Relaxed surfaces of CuScTe2 (C2/m)

Miller indices refer to the conventional cell with roughly a = 15.3 Å, b = 4.2 Å, c = 7.2 Å, beta = 117.3°. A slab's termination, or an adsorbate's site, needn't be the most stable one. Unless it was free, the lattice is the bulk crystal's, which may come from another functional.

A (100) slab (4 Cu, 4 Sc and 8 Te atoms), relaxed in r2SCAN+rVV10:
16
Lattice="4.1412 0 0 0 7.1742 0 0 0 26.6337" pbc="T T F"
Te 2.071 1.171 8.134
Te 0 5.002 8.138
Cu 0 2.505 8.755
Sc 2.071 3.866 9.826
Sc 0 0.07 10.059
Te 0 2.633 11.579
Te 2.071 6.023 11.72
Cu 2.071 1.327 12.314
Cu 2.071 6.182 14.319
Te 2.071 1.487 14.914
Te 0 4.877 15.055
Sc 0 0.265 16.575
Sc 2.071 3.643 16.808
Cu 0 5.004 17.879
Te 0 2.507 18.495
Te 2.071 6.338 18.499

A (001) slab (4 Cu, 4 Sc and 8 Te atoms), relaxed in r2SCAN+rVV10:
16
Lattice="4.1412 0 0 2.0706 7.5493 0 0 0 25.2699" pbc="T T F"
Te 4.141 2.631 7.384
Te 4.141 6.595 7.988
Sc 2.071 4.45 8.184
Cu 4.141 0.438 8.818
Cu 4.141 2.87 9.939
Sc 4.141 6.291 10.88
Te 2.071 4.142 10.953
Te 4.141 0.701 11.401
Te 4.141 5.798 13.869
Te 2.071 2.357 14.317
Sc 4.141 0.208 14.39
Cu 4.141 3.63 15.331
Cu 4.141 6.061 16.452
Sc 2.071 2.05 17.086
Te 2.071 7.454 17.282
Te 4.141 3.868 17.886

A (201) slab (6 Cu, 6 Sc and 12 Te atoms), relaxed in r2SCAN+rVV10:
24
Lattice="4.1412 0 0 2.0706 12.551 0 0 0 26.3086" pbc="T T F"
Te 2.071 6.106 7.401
Cu 4.141 7.038 8.549
Sc 4.141 4.244 8.639
Te 2.071 2.301 8.906
Te 4.141 9.401 9.483
Sc 2.071 7.536 10.298
Cu 2.071 3.898 10.925
Te 4.141 5.51 11.161
Cu 2.071 1.224 11.269
Te 2.071 12.219 11.312
Sc 4.141 10.385 12.345
Te 2.071 8.424 13.01
Te 2.071 2.807 13.299
Sc 4.141 0.846 13.964
Cu 2.071 10.007 15.039
Te 4.141 11.563 14.997
Te 4.141 5.721 15.148
Cu 2.071 7.333 15.384
Sc 2.071 3.695 16.011
Te 4.141 1.83 16.826
Te 2.071 8.929 17.402
Sc 4.141 6.986 17.67
Cu 4.141 4.193 17.76
Te 2.071 5.124 18.908
